Relaxed structures: Si0.8125Ge0.1875/Si0.90625Sn0.09375 on Si0.8125Ge0.1875(001)

Each layer is strained to the substrate's lattice, and an alloy is one quasirandom cell.

Bulk Si0.90625Sn0.09375, strained in its (001) plane (29 Si and 3 Sn atoms), relaxed in r2SCAN+rVV10:
32
Lattice="7.74 0 0 0 7.74 0 0 0 11.1542" pbc="T T T"
Si 0.021 3.894 0.725
Si 0.041 7.729 0.746
Si 3.849 3.787 0.83
Si 3.835 0.088 0.852
Si 5.826 0.017 2.122
Si 1.914 3.875 2.149
Si 5.825 3.851 2.121
Si 1.916 7.735 2.146
Si 1.916 1.913 3.481
Si 5.824 1.934 3.51
Si 1.932 5.823 3.466
Si 5.805 5.803 3.486
Si 0.021 1.911 4.845
Si 3.848 1.911 4.849
Si 0.035 5.819 4.83
Si 3.831 5.818 4.83
Si 0.135 3.858 6.12
Si 3.73 3.877 6.148
Si 0.025 0.002 6.22
Si 3.849 7.719 6.247
Sn 5.819 3.949 7.54
Si 5.827 7.667 7.54
Si 1.917 0.016 7.644
Si 1.912 3.847 7.635
Si 1.827 5.802 8.952
Si 1.927 1.932 9.072
Si 5.935 5.928 9.051
Sn 5.792 1.83 9.182
Si 0.035 5.83 10.472
Sn 3.857 5.823 10.469
Si 0.132 1.928 10.585
Si 3.722 1.924 10.6

A superlattice of the two layers (9 Ge, 84 Si and 3 Sn atoms), relaxed in r2SCAN:
96
Lattice="7.74 0 0 0 7.74 0 0 0 33.1241" pbc="T T T"
Si 3.846 0.004 0.626
Si 3.899 3.874 0.636
Si 7.709 3.884 0.663
Si 0.022 7.733 0.653
Ge 1.942 3.876 2.031
Si 5.796 3.895 2.026
Si 1.942 7.738 2.029
Ge 5.797 7.719 2.013
Si 1.94 1.912 3.416
Ge 5.8 1.96 3.429
Si 1.943 5.831 3.42
Si 5.796 5.786 3.416
Si 0.027 1.935 4.792
Si 3.842 1.935 4.809
Si 3.873 5.807 4.784
Si 7.736 5.807 4.761
Si 0.004 3.879 6.13
Si 7.737 7.732 6.132
Si 3.866 3.877 6.154
Si 3.873 7.734 6.155
Si 5.815 0 7.507
Si 1.926 3.899 7.491
Si 5.815 3.87 7.507
Si 1.926 7.712 7.491
Ge 1.908 1.938 8.865
Si 5.832 1.931 8.867
Si 1.909 5.802 8.863
Si 5.83 5.809 8.865
Si 0.004 5.806 10.245
Ge 3.865 5.806 10.247
Ge 3.896 1.933 10.278
Si 7.716 1.933 10.274
Si 7.719 3.878 11.613
Si 0.024 7.731 11.618
Si 3.891 3.879 11.659
Si 3.845 7.73 11.663
Ge 1.925 3.868 13.026
Si 5.816 3.9 12.998
Si 1.924 7.737 13.028
Ge 5.814 7.704 13.01
Si 1.928 1.909 14.418
Ge 5.812 1.965 14.4
Si 1.927 5.825 14.415
Si 5.814 5.771 14.414
Si 0.014 1.936 15.794
Si 3.856 1.936 15.778
Si 3.874 5.795 15.758
Si 7.737 5.796 15.781
Si 3.866 3.87 17.136
Si 3.89 7.731 17.113
Si 7.721 7.735 17.132
Si 0.006 3.866 17.154
Si 1.943 7.736 18.435
Si 1.943 3.864 18.503
Si 5.798 3.869 18.51
Si 5.798 7.731 18.516
Si 1.952 1.895 19.821
Si 1.938 5.834 19.803
Si 5.791 1.931 19.875
Si 5.801 5.798 19.893
Si 0.028 1.904 21.176
Si 3.844 1.905 21.24
Si 0.05 5.821 21.199
Si 3.818 5.821 21.21
Si 0.143 3.847 22.479
Si 3.724 3.877 22.531
Si 0.03 0.008 22.587
Si 3.847 7.715 22.636
Sn 5.826 3.946 23.919
Si 5.833 7.669 23.921
Si 1.913 0.019 24.028
Si 1.907 3.843 24.017
Si 1.823 5.802 25.335
Si 5.938 5.931 25.439
Si 1.926 1.932 25.462
Sn 5.792 1.826 25.58
Si 0.04 5.836 26.865
Sn 3.852 5.829 26.864
Si 0.139 1.926 26.984
Si 3.713 1.92 27.001
Si 0.024 3.899 28.269
Si 0.059 7.729 28.312
Si 3.813 0.089 28.425
Si 3.846 3.789 28.381
Si 5.829 0.025 29.658
Si 1.909 3.885 29.704
Si 5.829 3.853 29.663
Si 1.908 7.736 29.771
Si 5.807 5.813 31.012
Si 5.837 1.934 31.052
Si 1.902 1.958 31.079
Si 1.929 5.791 31.084
Si 3.875 1.944 32.393
Si 3.881 5.804 32.401
Si 7.726 5.803 32.412
Si 7.733 1.944 32.453
